Relaxed structures: P-3m1 SrMg2Sb2(0001) on P-3m1 La2O3(01-11)

6 cells of SrMg2Sb2(0001) on 4 of La2O3(01-11), with [1-100] along [2-1-10]; the film is strained by −1.5% and −3.9% in the plane and +1.7% along its normal. The learned potential PET-MAD placed the film on the substrate, for up to three pairs of terminations. DFT then relaxed up to 6 Å on each side of the interface, with the rest of the substrate held and the rest of the film rigid, and the same atoms of each slab alone.

The interface (56 La, 36 Mg, 84 O, 36 Sb and 18 Sr atoms), relaxed in r2SCAN+rVV10:
230
Lattice="-7.8482 0 0 0 -13.9259 0 0 0 56" pbc="T T F"
O -5.888 -7.96 6.519
O -1.964 -7.96 6.519
O -3.926 -0.997 6.519
O -0.002 -0.997 6.519
La -3.929 -9.09 7.104
La -0.005 -9.09 7.104
La -5.891 -2.127 7.104
La -1.967 -2.127 7.104
O -5.881 -11.095 7.529
O -1.957 -11.095 7.529
O -7.843 -4.132 7.529
O -3.919 -4.132 7.529
La -3.926 -12.879 7.663
La -0.002 -12.879 7.663
La -5.888 -5.916 7.663
La -1.964 -5.916 7.663
O -3.924 -7.021 8.309
O 0 -7.021 8.309
O -5.886 -0.058 8.309
O -1.962 -0.058 8.309
O -7.847 -9.581 9.377
O -3.923 -9.581 9.377
O -5.885 -2.618 9.377
O -1.961 -2.618 9.377
La -5.887 -10.744 10
La -1.963 -10.744 10
La -3.925 -3.781 10
La -0.001 -3.781 10
O -3.925 -12.62 10.209
O -0.001 -12.62 10.209
O -5.888 -5.657 10.209
O -1.963 -5.657 10.209
La -3.924 -7.492 10.591
La 0 -7.492 10.591
La -5.886 -0.529 10.591
La -1.962 -0.529 10.591
O -5.884 -8.613 11.233
O -1.96 -8.613 11.233
O -7.846 -1.65 11.233
O -3.922 -1.65 11.233
O -5.886 -11.273 12.327
O -1.962 -11.273 12.327
O -3.924 -4.31 12.327
O 0 -4.31 12.327
La -3.924 -12.4 12.994
La 0 -12.4 12.994
La -5.886 -5.437 12.994
La -1.962 -5.437 12.994
O -3.924 -7.291 13.256
O 0 -7.291 13.256
O -5.886 -0.328 13.256
O -1.962 -0.328 13.256
La -5.886 -9.145 13.517
La -1.962 -9.145 13.517
La -3.924 -2.182 13.517
La 0 -2.182 13.517
O -3.924 -10.273 14.184
O 0 -10.273 14.184
O -5.886 -3.31 14.184
O -1.962 -3.31 14.184
O -3.924 -12.932 15.293
O 0 -12.932 15.293
O -5.886 -5.969 15.293
O -1.962 -5.969 15.293
La -3.924 -7.096 15.96
La 0 -7.096 15.96
La -5.886 -0.133 15.96
La -1.962 -0.133 15.96
O -5.886 -8.95 16.222
O -1.962 -8.95 16.222
O -3.924 -1.987 16.222
O 0 -1.987 16.222
La -3.924 -10.804 16.483
La 0 -10.804 16.483
La -5.886 -3.841 16.483
La -1.962 -3.841 16.483
O -5.886 -11.931 17.15
O -1.962 -11.931 17.15
O -3.924 -4.968 17.15
O 0 -4.968 17.15
O -3.924 -7.627 18.259
O 0 -7.627 18.259
O -5.886 -0.664 18.259
O -1.962 -0.664 18.259
La -5.886 -8.755 18.927
La -1.962 -8.755 18.927
La -3.924 -1.792 18.927
La 0 -1.792 18.927
O -3.924 -10.609 19.188
O 0 -10.609 19.188
O -5.886 -3.646 19.188
O -1.962 -3.646 19.188
La -5.886 -12.462 19.449
La -1.962 -12.462 19.449
La -3.924 -5.5 19.449
La 0 -5.5 19.449
O -3.924 -13.59 20.116
O 0 -13.59 20.116
O -5.886 -6.627 20.116
O -1.962 -6.627 20.116
O -5.962 -9.298 21.247
O -1.959 -9.271 21.225
O -0.011 -2.305 21.238
O -3.835 -2.307 21.265
La -3.968 -10.413 21.902
La -5.832 -3.439 21.903
La -0.053 -10.41 21.976
La -1.913 -3.434 22.014
O -6.033 -12.275 22.093
O -3.743 -5.277 22.101
O -2.128 -12.243 22.179
O -7.688 -5.268 22.229
La -5.891 -7.178 22.404
La -2.02 -7.122 22.376
La -7.789 -0.154 22.383
La -3.936 -0.192 22.416
O -5.919 -1.344 23.036
O -3.879 -8.316 23.062
O -0.109 -8.24 23.269
O -1.85 -1.239 23.364
O -4.252 -10.84 24.182
O -5.572 -3.889 24.186
O -0.313 -11.103 24.253
O -1.667 -4.107 24.288
O -5.527 -6.649 24.688
O -4.282 -13.609 24.801
La -7.441 -5.187 24.845
La -2.372 -12.203 24.859
La -6.078 -11.922 25.095
La -3.726 -4.988 25.106
La -4.326 -8.673 25.382
La -5.522 -1.736 25.391
La -0.675 -8.984 25.462
O -2.363 -7.049 25.628
La -1.369 -1.996 25.558
O -7.299 -0.067 25.666
O -6.406 -9.56 26.045
O -2.48 -10.325 26.118
O -7.356 -3.281 26.113
O -3.503 -2.724 26.107
Mg -7.146 -13.721 27.71
Mg -2.548 -6.758 27.677
Mg -6.972 -3.98 27.943
Mg -2.818 -11.01 27.95
Mg -6.563 -9.094 28.001
Mg -3.303 -2.288 28.038
Sb -5.434 -6.488 28.247
Sb -1.923 -13.68 28.386
Sb -5.492 -11.505 28.68
Sb -1.689 -4.383 28.811
Sb -1.381 -8.895 28.973
Sb -5.725 -1.835 29.032
Sr -0.284 -11.353 30.796
Sr -4.213 -8.93 30.795
Sr -0.243 -6.561 30.849
Sr -4.309 -4.359 30.827
Sr -0.473 -1.961 30.831
Sr -4.234 -13.579 30.884
Sb -6.887 -13.588 32.881
Sb -2.963 -11.267 32.881
Sb -6.887 -8.946 32.881
Sb -2.963 -6.625 32.881
Sb -6.887 -4.304 32.881
Sb -2.963 -1.983 32.881
Mg -1.674 -13.588 33.819
Mg -5.598 -11.267 33.819
Mg -1.674 -8.946 33.819
Mg -5.598 -6.625 33.819
Mg -1.674 -4.304 33.819
Mg -5.598 -1.983 33.819
Mg -6.867 -13.589 35.794
Mg -2.943 -11.268 35.794
Mg -6.867 -8.947 35.794
Mg -2.943 -6.626 35.794
Mg -6.867 -4.305 35.794
Mg -2.943 -1.984 35.794
Sb -1.654 -13.589 36.733
Sb -5.578 -11.268 36.733
Sb -1.654 -8.947 36.733
Sb -5.578 -6.626 36.733
Sb -1.654 -4.305 36.733
Sb -5.578 -1.984 36.733
Sr -4.27 -13.589 38.786
Sr -0.346 -11.268 38.786
Sr -4.27 -8.947 38.786
Sr -0.346 -6.626 38.786
Sr -4.27 -4.305 38.786
Sr -0.346 -1.984 38.786
Sb -6.887 -13.588 40.838
Sb -2.963 -11.267 40.838
Sb -6.887 -8.946 40.838
Sb -2.963 -6.625 40.838
Sb -6.887 -4.304 40.838
Sb -2.963 -1.983 40.838
Mg -1.674 -13.588 41.776
Mg -5.598 -11.267 41.776
Mg -1.674 -8.946 41.776
Mg -5.598 -6.625 41.776
Mg -1.674 -4.304 41.776
Mg -5.598 -1.983 41.776
Mg -6.867 -13.589 43.752
Mg -2.943 -11.268 43.752
Mg -6.867 -8.947 43.752
Mg -2.943 -6.626 43.752
Mg -6.867 -4.305 43.752
Mg -2.943 -1.984 43.752
Sb -1.654 -13.589 44.69
Sb -5.578 -11.268 44.69
Sb -1.654 -8.947 44.69
Sb -5.578 -6.626 44.69
Sb -1.654 -4.305 44.69
Sb -5.578 -1.984 44.69
Sr -4.281 -13.59 46.731
Sr -0.357 -11.269 46.731
Sr -4.281 -8.948 46.731
Sr -0.357 -6.627 46.731
Sr -4.281 -4.306 46.731
Sr -0.357 -1.985 46.731
Sb -6.904 -13.591 48.868
Sb -2.979 -11.27 48.868
Sb -6.904 -8.949 48.868
Sb -2.979 -6.628 48.868
Sb -6.904 -4.307 48.868
Sb -2.979 -1.986 48.868
Mg -1.695 -13.589 49.52
Mg -5.619 -11.268 49.52
Mg -1.695 -8.947 49.52
Mg -5.619 -6.626 49.52
Mg -1.695 -4.305 49.52
Mg -5.619 -1.984 49.52

The strained slab of P-3m1 SrMg2Sb2(0001) alone (36 Mg, 36 Sb and 18 Sr atoms), relaxed in r2SCAN+rVV10:
90
Lattice="-7.8482 0 0 0 -13.9259 0 0 0 34.56" pbc="T T F"
Mg -6.847 -13.572 6.544
Mg -2.923 -11.251 6.545
Mg -6.845 -8.933 6.545
Mg -2.923 -6.612 6.546
Mg -6.848 -4.291 6.544
Mg -2.923 -1.969 6.544
Sb -1.636 -13.574 7.199
Sb -5.56 -11.253 7.204
Sb -1.634 -8.933 7.202
Sb -5.56 -6.612 7.201
Sb -1.636 -4.289 7.203
Sb -5.56 -1.97 7.202
Sr -4.252 -13.576 9.335
Sr -0.328 -11.257 9.338
Sr -4.252 -8.934 9.337
Sr -0.328 -6.614 9.337
Sr -4.253 -4.292 9.337
Sr -0.328 -1.971 9.336
Sb -6.883 -13.576 11.377
Sb -2.959 -11.255 11.377
Sb -6.883 -8.934 11.377
Sb -2.959 -6.613 11.377
Sb -6.883 -4.292 11.377
Sb -2.959 -1.971 11.377
Mg -1.669 -13.576 12.315
Mg -5.593 -11.255 12.315
Mg -1.669 -8.934 12.315
Mg -5.593 -6.613 12.315
Mg -1.669 -4.292 12.315
Mg -5.593 -1.971 12.315
Mg -6.863 -13.577 14.291
Mg -2.939 -11.256 14.291
Mg -6.863 -8.935 14.291
Mg -2.939 -6.614 14.291
Mg -6.863 -4.293 14.291
Mg -2.939 -1.972 14.291
Sb -1.65 -13.576 15.229
Sb -5.574 -11.255 15.229
Sb -1.65 -8.934 15.229
Sb -5.574 -6.614 15.229
Sb -1.65 -4.293 15.229
Sb -5.574 -1.972 15.229
Sr -4.266 -13.577 17.282
Sr -0.342 -11.256 17.282
Sr -4.266 -8.935 17.282
Sr -0.342 -6.614 17.282
Sr -4.266 -4.293 17.282
Sr -0.342 -1.972 17.282
Sb -6.883 -13.576 19.334
Sb -2.959 -11.255 19.334
Sb -6.883 -8.934 19.334
Sb -2.959 -6.613 19.334
Sb -6.883 -4.292 19.334
Sb -2.959 -1.971 19.334
Mg -1.669 -13.576 20.272
Mg -5.593 -11.255 20.272
Mg -1.669 -8.934 20.272
Mg -5.593 -6.613 20.272
Mg -1.669 -4.292 20.272
Mg -5.593 -1.971 20.272
Mg -6.863 -13.577 22.248
Mg -2.939 -11.256 22.248
Mg -6.863 -8.935 22.248
Mg -2.939 -6.614 22.248
Mg -6.863 -4.293 22.248
Mg -2.939 -1.972 22.248
Sb -1.65 -13.576 23.186
Sb -5.574 -11.255 23.186
Sb -1.65 -8.934 23.186
Sb -5.574 -6.614 23.186
Sb -1.65 -4.293 23.186
Sb -5.574 -1.972 23.186
Sr -4.276 -13.578 25.227
Sr -0.352 -11.257 25.227
Sr -4.276 -8.936 25.227
Sr -0.352 -6.615 25.227
Sr -4.276 -4.294 25.227
Sr -0.352 -1.973 25.227
Sb -6.899 -13.579 27.365
Sb -2.975 -11.258 27.365
Sb -6.899 -8.937 27.365
Sb -2.975 -6.616 27.365
Sb -6.899 -4.295 27.365
Sb -2.975 -1.974 27.365
Mg -1.691 -13.577 28.016
Mg -5.615 -11.256 28.016
Mg -1.691 -8.935 28.016
Mg -5.615 -6.614 28.016
Mg -1.691 -4.293 28.016
Mg -5.615 -1.972 28.016
